Relaxed structures: P-3m1 Ag2BaS2(0001) on Fd-3m Si(110)

5 cells of Ag2BaS2(0001) on 4 of Si(110), with [1-100] along [1-10]; the film is strained by +1.9% and −0.2% in the plane and −0.7% along its normal. The learned potential PET-MAD placed the film on the substrate, for up to three pairs of terminations. DFT then relaxed up to 6 Å on each side of the interface, with the rest of the substrate held and the rest of the film rigid, and the same atoms of each slab alone.

The interface (40 Ag, 20 Ba, 8 H, 40 S and 96 Si atoms), relaxed in r2SCAN+rVV10:
204
Lattice="-7.6806 0 0 -3.8403 -10.862 0 0 0 64.8" pbc="T T F"
H -7.673 -8.639 6.854
H -3.832 -8.639 6.854
H -9.589 -6.282 6.854
H -5.749 -6.282 6.854
H -7.673 -3.208 6.854
H -3.832 -3.208 6.854
H -5.749 -0.851 6.854
H -1.909 -0.851 6.854
Si -9.593 -10.842 8.069
Si -5.753 -10.842 8.069
Si -7.672 -9.507 8.07
Si -3.832 -9.507 8.07
Si -5.753 -5.411 8.069
Si -1.913 -5.411 8.069
Si -7.672 -4.076 8.07
Si -3.832 -4.076 8.07
Si -7.675 -8.139 9.97
Si -3.834 -8.139 9.97
Si -9.594 -6.785 9.968
Si -5.754 -6.785 9.968
Si -7.675 -2.708 9.97
Si -3.835 -2.708 9.97
Si -5.754 -1.354 9.968
Si -1.913 -1.354 9.968
Si -9.598 -10.858 11.883
Si -5.758 -10.858 11.883
Si -7.677 -9.503 11.882
Si -3.836 -9.503 11.882
Si -9.598 -5.427 11.883
Si -5.758 -5.427 11.883
Si -7.677 -4.072 11.882
Si -3.836 -4.072 11.882
Si -7.681 -8.146 13.797
Si -3.84 -8.146 13.797
Si -9.601 -6.789 13.797
Si -5.76 -6.789 13.797
Si -7.681 -2.716 13.797
Si -3.84 -2.716 13.797
Si -5.76 -1.358 13.797
Si -1.92 -1.358 13.797
Si -7.681 -9.504 15.717
Si -3.84 -9.504 15.717
Si -5.76 -5.431 15.717
Si -1.92 -5.431 15.717
Si -7.681 -4.073 15.717
Si -3.84 -4.073 15.717
Si -5.76 0 15.717
Si -1.92 0 15.717
Si -7.681 -8.146 17.637
Si -3.84 -8.146 17.637
Si -9.601 -6.789 17.637
Si -5.76 -6.789 17.637
Si -7.681 -2.716 17.637
Si -3.84 -2.716 17.637
Si -5.76 -1.358 17.637
Si -1.92 -1.358 17.637
Si -7.681 -9.504 19.557
Si -3.84 -9.504 19.557
Si -5.76 -5.431 19.557
Si -1.92 -5.431 19.557
Si -7.681 -4.073 19.557
Si -3.84 -4.073 19.557
Si -5.76 0 19.557
Si -1.92 0 19.557
Si -7.681 -8.146 21.477
Si -3.84 -8.146 21.477
Si -9.601 -6.789 21.477
Si -5.76 -6.789 21.477
Si -7.681 -2.716 21.477
Si -3.84 -2.716 21.477
Si -5.76 -1.358 21.477
Si -1.92 -1.358 21.477
Si -7.681 -9.504 23.398
Si -3.84 -9.504 23.398
Si -5.76 -5.431 23.398
Si -1.92 -5.431 23.398
Si -7.681 -4.073 23.398
Si -3.84 -4.073 23.398
Si -5.76 0 23.398
Si -1.92 0 23.398
Si -7.667 -8.1 25.337
Si -3.83 -8.098 25.283
Si -7.682 -2.755 25.337
Si -5.751 -1.414 25.269
Si -1.936 -1.417 25.282
Si -9.595 -6.731 25.373
Si -5.741 -6.725 25.354
Si -3.843 -2.772 25.379
Si -3.846 -9.591 27.07
Si -5.759 -0.057 27.145
Si -1.929 -0.034 27.146
Si -7.7 -9.549 27.204
Si -5.71 -5.406 27.331
Si -7.649 -4.059 27.331
Si -1.939 -5.37 27.36
Si -3.815 -3.952 27.466
Si -4.032 -8.358 29.021
Si -7.728 -8.101 29.034
Si -9.758 -7.051 28.983
Si -7.619 -2.514 29.102
Si -5.777 -6.832 29.189
Si -5.718 -1.196 29.188
Si -1.755 -1.036 29.266
Si -3.722 -2.434 29.416
Ag -8.986 -10.225 30.622
Ag -4.246 -10.097 30.756
Ag -5.134 -5.496 31.148
Ag -8.854 -7.452 31.317
Ag -8.592 -3.239 31.296
S -3.666 -3.362 31.438
S -3.67 -7.583 32.219
S -7.584 -5.337 32.28
S -7.687 -1.029 32.433
S -7.632 -9.487 32.477
Ba -2.451 -5.326 33.989
Ba -6.28 -3.144 34.005
Ba -2.555 -0.947 33.982
Ba -10.188 -9.667 34.144
Ba -6.238 -7.442 34.079
S -1.16 -3.128 35.82
S -5.07 -9.682 35.892
S -8.861 -7.434 35.877
S -4.968 -5.269 35.872
S -5.023 -0.992 35.892
Ag -7.555 -9.643 36.735
Ag -3.715 -7.47 36.735
Ag -7.555 -5.298 36.735
Ag -3.715 -3.126 36.735
Ag -7.555 -0.953 36.735
Ag -5.024 -9.643 38.507
Ag -8.864 -7.471 38.507
Ag -5.024 -5.298 38.507
Ag -1.184 -3.126 38.507
Ag -5.024 -0.954 38.507
S -7.578 -9.641 39.373
S -3.738 -7.468 39.373
S -7.578 -5.296 39.373
S -3.738 -3.124 39.373
S -7.578 -0.951 39.373
Ba -10.128 -9.642 41.2
Ba -6.287 -7.47 41.2
Ba -2.447 -5.297 41.2
Ba -6.287 -3.125 41.2
Ba -2.447 -0.952 41.2
S -4.998 -9.642 43.026
S -8.838 -7.469 43.026
S -4.998 -5.297 43.026
S -1.158 -3.124 43.026
S -4.998 -0.952 43.026
Ag -7.555 -9.643 43.891
Ag -3.715 -7.47 43.891
Ag -7.555 -5.298 43.891
Ag -3.715 -3.126 43.891
Ag -7.555 -0.953 43.891
Ag -5.024 -9.643 45.662
Ag -8.864 -7.471 45.662
Ag -5.024 -5.298 45.662
Ag -1.184 -3.126 45.662
Ag -5.024 -0.954 45.662
S -7.578 -9.641 46.528
S -3.738 -7.468 46.528
S -7.578 -5.296 46.528
S -3.738 -3.124 46.528
S -7.578 -0.951 46.528
Ba -10.128 -9.642 48.355
Ba -6.287 -7.47 48.355
Ba -2.447 -5.297 48.355
Ba -6.287 -3.125 48.355
Ba -2.447 -0.952 48.355
S -4.998 -9.642 50.181
S -8.838 -7.469 50.181
S -4.998 -5.297 50.181
S -1.158 -3.124 50.181
S -4.998 -0.952 50.181
Ag -7.555 -9.643 51.046
Ag -3.715 -7.47 51.046
Ag -7.555 -5.298 51.046
Ag -3.715 -3.126 51.046
Ag -7.555 -0.953 51.046
Ag -5.024 -9.643 52.818
Ag -8.864 -7.471 52.818
Ag -5.024 -5.298 52.818
Ag -1.184 -3.126 52.818
Ag -5.024 -0.954 52.818
S -7.564 -9.642 53.696
S -3.723 -7.47 53.696
S -7.564 -5.298 53.696
S -3.724 -3.125 53.696
S -7.564 -0.953 53.696
Ba -10.107 -9.642 55.522
Ba -6.266 -7.47 55.522
Ba -2.426 -5.298 55.522
Ba -6.266 -3.125 55.522
Ba -2.426 -0.953 55.522
S -4.983 -9.644 57.436
S -8.823 -7.471 57.436
S -4.983 -5.299 57.436
S -1.143 -3.126 57.436
S -4.983 -0.954 57.436
Ag -7.528 -9.643 57.892
Ag -3.688 -7.471 57.892
Ag -7.528 -5.299 57.892
Ag -3.688 -3.126 57.892
Ag -7.528 -0.954 57.892

The strained slab of P-3m1 Ag2BaS2(0001) alone (40 Ag, 20 Ba and 40 S atoms), relaxed in r2SCAN+rVV10:
100
Lattice="-7.6806 0 0 -3.8403 -10.862 0 0 0 40.32" pbc="T T F"
Ag -5.03 -9.604 7.045
Ag -8.871 -7.43 7.049
Ag -5.026 -5.261 7.043
Ag -1.188 -3.086 7.042
Ag -5.029 -0.914 7.045
S -7.57 -9.601 7.506
S -3.73 -7.43 7.505
S -7.569 -5.257 7.504
S -3.731 -3.084 7.503
S -7.571 -0.911 7.504
Ba -10.128 -9.603 9.423
Ba -6.287 -7.427 9.419
Ba -2.446 -5.255 9.419
Ba -6.286 -3.084 9.418
Ba -2.447 -0.911 9.419
S -4.989 -9.602 11.245
S -8.829 -7.429 11.244
S -4.988 -5.257 11.244
S -1.147 -3.085 11.244
S -4.988 -0.913 11.244
Ag -7.533 -9.602 12.121
Ag -3.693 -7.429 12.121
Ag -7.533 -5.257 12.121
Ag -3.693 -3.085 12.121
Ag -7.533 -0.912 12.121
Ag -5.002 -9.602 13.892
Ag -8.842 -7.43 13.892
Ag -5.002 -5.257 13.892
Ag -1.161 -3.085 13.892
Ag -5.002 -0.912 13.892
S -7.556 -9.6 14.758
S -3.716 -7.427 14.758
S -7.556 -5.255 14.758
S -3.716 -3.083 14.758
S -7.556 -0.91 14.758
Ba -10.106 -9.601 16.586
Ba -6.265 -7.429 16.586
Ba -2.425 -5.256 16.586
Ba -6.265 -3.084 16.586
Ba -2.425 -0.911 16.586
S -4.976 -9.601 18.411
S -8.816 -7.428 18.411
S -4.976 -5.256 18.411
S -1.135 -3.083 18.411
S -4.976 -0.911 18.411
Ag -7.533 -9.602 19.276
Ag -3.693 -7.429 19.276
Ag -7.533 -5.257 19.276
Ag -3.693 -3.085 19.276
Ag -7.533 -0.912 19.276
Ag -5.002 -9.602 21.048
Ag -8.842 -7.43 21.048
Ag -5.002 -5.257 21.048
Ag -1.161 -3.085 21.048
Ag -5.002 -0.912 21.048
S -7.556 -9.6 21.914
S -3.716 -7.427 21.914
S -7.556 -5.255 21.914
S -3.716 -3.083 21.914
S -7.556 -0.91 21.914
Ba -10.106 -9.601 23.741
Ba -6.265 -7.429 23.741
Ba -2.425 -5.256 23.741
Ba -6.265 -3.084 23.741
Ba -2.425 -0.911 23.741
S -4.976 -9.601 25.567
S -8.816 -7.428 25.567
S -4.976 -5.256 25.567
S -1.135 -3.083 25.567
S -4.976 -0.911 25.567
Ag -7.533 -9.602 26.432
Ag -3.693 -7.429 26.432
Ag -7.533 -5.257 26.432
Ag -3.693 -3.085 26.432
Ag -7.533 -0.912 26.432
Ag -5.002 -9.602 28.203
Ag -8.842 -7.43 28.203
Ag -5.002 -5.257 28.203
Ag -1.161 -3.085 28.203
Ag -5.002 -0.912 28.203
S -7.542 -9.601 29.082
S -3.701 -7.429 29.082
S -7.542 -5.257 29.082
S -3.701 -3.084 29.082
S -7.542 -0.912 29.082
Ba -10.084 -9.601 30.908
Ba -6.244 -7.429 30.908
Ba -2.404 -5.257 30.908
Ba -6.244 -3.084 30.908
Ba -2.404 -0.912 30.908
S -4.961 -9.603 32.822
S -8.801 -7.43 32.822
S -4.961 -5.258 32.822
S -1.121 -3.085 32.822
S -4.961 -0.913 32.822
Ag -7.506 -9.602 33.278
Ag -3.666 -7.43 33.278
Ag -7.506 -5.258 33.278
Ag -3.666 -3.085 33.278
Ag -7.506 -0.913 33.278
